Relaxed crystal structures

NiAlIO6 (P42nm), relaxed in r2SCAN:
{"group": "P4_2nm", "cell": {"a": 4.519, "c": 8.814}, "sites": [["Ni", "2a", 0, 0, 0], ["Al", "2a", 0, 0, 0.3279], ["I", "2a", 0, 0, 0.6647], ["O", "4c", 0.186, 0.186, 0.499], ["O", "4c", 0.1995, 0.1995, 0.8209], ["O", "4c", 0.2046, 0.2046, 0.1726]]}

NiInAlBr6 (P21/m), relaxed in r2SCAN:
{"group": "P2_1/m", "cell": {"a": 11.823, "b": 7.29, "c": 7.456, "beta": 101.02}, "sites": [["Ni", "2a", 0, 0, 0], ["Al", "2e", 0.291, 0.75, 0.8261], ["In", "2e", 0.3412, 0.25, 0.1354], ["Br", "2e", 0.4229, 0.75, 0.098], ["Br", "2e", 0.3851, 0.75, 0.5854], ["Br", "4f", 0.1742, 0.4909, 0.8028], ["Br", "2e", 0.9058, 0.25, 0.801], ["Br", "2e", 0.0956, 0.25, 0.2132]]}

KNiAlH6 (Imma), relaxed in r2SCAN:
{"group": "Imma", "cell": {"a": 6.317, "b": 6.289, "c": 8.713}, "sites": [["Ni", "4a", 0, 0, 0], ["Al", "4c", 0.25, 0.25, 0.25], ["K", "4e", 0, 0.25, 0.6387], ["H", "4e", 0, 0.25, 0.9423], ["H", "4e", 0, 0.25, 0.3335], ["H", "16j", 0.1883, 0.0415, 0.1268]]}

TlNiAlBr6 (P-1), relaxed in r2SCAN:
{"group": "P-1", "cell": {"a": 11.018, "b": 7.379, "c": 7.441, "alpha": 79.38, "beta": 82.03, "gamma": 85.66}, "sites": [["Ni", "1a", 0, 0, 0], ["Ni", "1c", 0, 0.5, 0], ["Al", "2i", 0.3143, 0.7768, 0.7176], ["Tl", "2i", 0.3134, 0.4093, 0.3113], ["Br", "2i", 0.0967, 0.2078, 0.1663], ["Br", "2i", 0.0919, 0.7076, 0.1726], ["Br", "2i", 0.2004, 0.5176, 0.7468], ["Br", "2i", 0.1854, 0.0387, 0.7123], ["Br", "2i", 0.4385, 0.7534, 0.9458], ["Br", "2i", 0.4361, 0.7844, 0.4376]]}

AgNiAlBr6 (R3), relaxed in r2SCAN:
{"group": "R3", "cell": {"a": 6.572, "c": 19.365}, "sites": [["Ni", "3a", 0, 0, 0], ["Al", "3a", 0, 0, 0.3332], ["Ag", "3a", 0, 0, 0.666], ["Br", "9b", 0.3021, 0.3398, 0.0754], ["Br", "9b", 0.0383, 0.3389, 0.9243]]}

AgNiAlCl6 (R3), relaxed in r2SCAN:
{"group": "R3", "cell": {"a": 6.23, "c": 18.185}, "sites": [["Ni", "3a", 0, 0, 0], ["Al", "3a", 0, 0, 0.3332], ["Ag", "3a", 0, 0, 0.6652], ["Cl", "9b", 0.2984, 0.3437, 0.0744], ["Cl", "9b", 0.0468, 0.3428, 0.9251]]}

LiNiAlBr6 (R3), relaxed in r2SCAN:
{"group": "R3", "cell": {"a": 6.431, "c": 19.348}, "sites": [["Ni", "3a", 0, 0, 0], ["Al", "3a", 0, 0, 0.3332], ["Li", "3a", 0, 0, 0.666], ["Br", "9b", 0.3176, 0.3395, 0.0742], ["Br", "9b", 0.0223, 0.3388, 0.9255]]}

LiNiAlI6 (R3), relaxed in r2SCAN:
{"group": "R3", "cell": {"a": 7.015, "c": 21.18}, "sites": [["Ni", "3a", 0, 0, 0], ["Al", "3a", 0, 0, 0.3332], ["Li", "3a", 0, 0, 0.6668], ["I", "9b", 0.3145, 0.3345, 0.0748], ["I", "9b", 0.0198, 0.3336, 0.9251]]}

NiInAlBr6 (P-1), relaxed in r2SCAN+U:
{"group": "P-1", "cell": {"a": 7.367, "b": 6.438, "c": 25.332, "alpha": 92.45, "beta": 90.08, "gamma": 88.1}, "sites": [["Ni", "1b", 0, 0, 0.5], ["Ni", "1f", 0.5, 0, 0.5], ["Ni", "2i", 0.2502, 0.5001, 0.5001], ["Al", "2i", -0.0004, 0.2656, 0.0921], ["Al", "2i", 0.4994, 0.2927, 0.2528], ["In", "2i", 0.4993, 0.7655, 0.0898], ["In", "2i", -0.0007, 0.7925, 0.2533], ["Br", "2i", 0.1388, 0.0191, 0.1447], ["Br", "2i", 0.8601, 0.5298, 0.1446], ["Br", "2i", 0.2256, 0.3943, 0.0411], ["Br", "2i", 0.7739, 0.1195, 0.041], ["Br", "2i", 0.7207, 0.4418, 0.3045], ["Br", "2i", 0.2779, 0.1608, 0.3045], ["Br", "2i", 0.6402, 0.0307, 0.1994], ["Br", "2i", 0.3587, 0.5368, 0.1995], ["Br", "2i", 0.2502, 0.8234, 0.4434], ["Br", "2i", 0.7509, 0.8244, 0.4434], ["Br", "2i", 0.0006, 0.3236, 0.4438], ["Br", "2i", 0.5006, 0.3231, 0.4442]]}

CuNiAlBr6 (R3), relaxed in r2SCAN:
{"group": "R3", "cell": {"a": 6.465, "c": 19.186}, "sites": [["Ni", "3a", 0, 0, 0], ["Al", "3a", 0, 0, 0.3277], ["Cu", "3a", 0, 0, 0.7324], ["Br", "9b", 0.3077, 0.3396, 0.0787], ["Br", "9b", 0.0207, 0.3365, 0.9276]]}

LiNiAlBr6 (C2), relaxed in r2SCAN:
{"group": "C2", "cell": {"a": 6.43, "b": 11.14, "c": 6.787, "beta": 108}, "sites": [["Ni", "2a", 0, 0.1667, 0], ["Al", "2a", 0, 0.8333, 0], ["Li", "2a", 0, 0.5003, 0], ["Br", "4c", 0.22, 0.9972, 0.2235], ["Br", "4c", 0.2531, 0.3252, 0.2224], ["Br", "4c", 0.2447, 0.6777, 0.223]]}

LiNiAlBr6 (P-1), relaxed in r2SCAN:
{"group": "P-1", "cell": {"a": 9.827, "b": 7.353, "c": 7.429, "alpha": 96.92, "beta": 86.52, "gamma": 92.97}, "sites": [["Ni", "1a", 0, 0, 0], ["Ni", "1c", 0, 0.5, 0], ["Al", "2i", 0.3216, 0.7301, 0.7006], ["Li", "2i", 0.3253, 0.5407, 0.1498], ["Br", "2i", 0.1266, 0.2841, 0.1602], ["Br", "2i", 0.119, 0.7767, 0.1623], ["Br", "2i", 0.1839, 0.4682, 0.7121], ["Br", "2i", 0.1921, 0.9867, 0.7346], ["Br", "2i", 0.4815, 0.7365, 0.921], ["Br", "2i", 0.4431, 0.729, 0.425]]}

LiNiAlBr6 (P312), relaxed in r2SCAN:
{"group": "P312", "cell": {"a": 6.431, "c": 6.172}, "sites": [["Li", "1a", 0, 0, 0], ["Ni", "1d", "1/3", "2/3", 0.5], ["Al", "1f", "2/3", "1/3", 0.5], ["Br", "6l", 0.3571, 0.0047, 0.7318]]}
